Relaxed crystal structures

La2MnGe6 (Amm2), relaxed in r2SCAN:
{"group": "Amm2", "cell": {"a": 4.336, "b": 4.142, "c": 22.216}, "sites": [["La", "2a", 0, 0, 0.0497], ["La", "2a", 0, 0, 0.3811], ["Mn", "2b", 0.5, 0, 0.611], ["Ge", "2b", 0.5, 0, 0.4988], ["Ge", "2b", 0.5, 0, 0.1677], ["Ge", "2a", 0, 0, 0.6644], ["Ge", "2b", 0.5, 0, 0.278], ["Ge", "2a", 0, 0, 0.7748], ["Ge", "2b", 0.5, 0, 0.9312]]}

La3MnSb2O3 (P4/nmm), relaxed in r2SCAN:
{"group": "P4/nmm", "origin": 2, "cell": {"a": 4.13, "c": 23.719}, "sites": [["La", "2c", 0.25, 0.25, 0.0502], ["La", "2c", 0.25, 0.25, 0.2399], ["La", "2c", 0.25, 0.25, 0.6594], ["Mn", "2b", 0.75, 0.25, 0.5], ["O", "2a", 0.75, 0.25, 0], ["O", "4f", 0.75, 0.25, 0.2908], ["Sb", "2c", 0.25, 0.25, 0.8544], ["Sb", "2c", 0.25, 0.25, 0.4261]]}

La9Mn2I8 (P-3m1), relaxed in r2SCAN:
{"group": "P-3m1", "cell": {"a": 4.049, "c": 43.775}, "sites": [["La", "1a", 0, 0, 0], ["La", "2c", 0, 0, 0.1117], ["La", "2c", 0, 0, 0.2235], ["La", "2c", 0, 0, 0.3351], ["La", "2c", 0, 0, 0.45], ["I", "2d", "1/3", "2/3", 0.0559], ["I", "2d", "1/3", "2/3", 0.8324], ["I", "2d", "1/3", "2/3", 0.2794], ["I", "2d", "1/3", "2/3", 0.6092], ["Mn", "2d", "1/3", "2/3", 0.4967]]}

La9Mn2I8 (P-3m1), relaxed in PBE:
{"group": "P-3m1", "cell": {"a": 3.994, "c": 43.385}, "sites": [["La", "1a", 0, 0, 0], ["La", "2c", 0, 0, 0.1115], ["La", "2c", 0, 0, 0.2232], ["La", "2c", 0, 0, 0.335], ["La", "2c", 0, 0, 0.4525], ["I", "2d", "1/3", "2/3", 0.0558], ["I", "2d", "1/3", "2/3", 0.8326], ["I", "2d", "1/3", "2/3", 0.279], ["I", "2d", "1/3", "2/3", 0.6096], ["Mn", "2d", "1/3", "2/3", 0.4967]]}

Sr8LaMn (P-3m1), relaxed in r2SCAN:
{"group": "P-3m1", "cell": {"a": 4.319, "c": 63.867}, "sites": [["Sr", "2d", "1/3", "2/3", 0.9727], ["Sr", "2d", "1/3", "2/3", 0.0828], ["Sr", "2c", 0, 0, 0.1386], ["Sr", "2d", "1/3", "2/3", 0.8059], ["Sr", "2d", "1/3", "2/3", 0.2496], ["Sr", "2c", 0, 0, 0.3049], ["Sr", "2d", "1/3", "2/3", 0.6398], ["Sr", "2d", "1/3", "2/3", 0.4155], ["La", "2c", 0, 0, 0.4682], ["Mn", "2d", "1/3", "2/3", 0.4992]]}

K8LaMn (C2/m), relaxed in r2SCAN:
{"group": "C2/m", "cell": {"a": 7.822, "b": 4.767, "c": 69.86, "beta": 90.74}, "sites": [["K", "4i", 0.0035, 0, 0.1404], ["K", "4i", 0.0042, 0, 0.6902], ["K", "4i", 0.3075, 0, 0.9719], ["K", "4i", 0.3258, 0, 0.4228], ["K", "4i", 0.3275, 0, 0.2532], ["K", "4i", 0.3286, 0, 0.8029], ["K", "4i", 0.3473, 0, 0.0842], ["K", "4i", 0.3466, 0, 0.634], ["La", "4i", 0.0041, 0, 0.5257], ["Mn", "4i", 0.3304, 0, 0.4995]]}
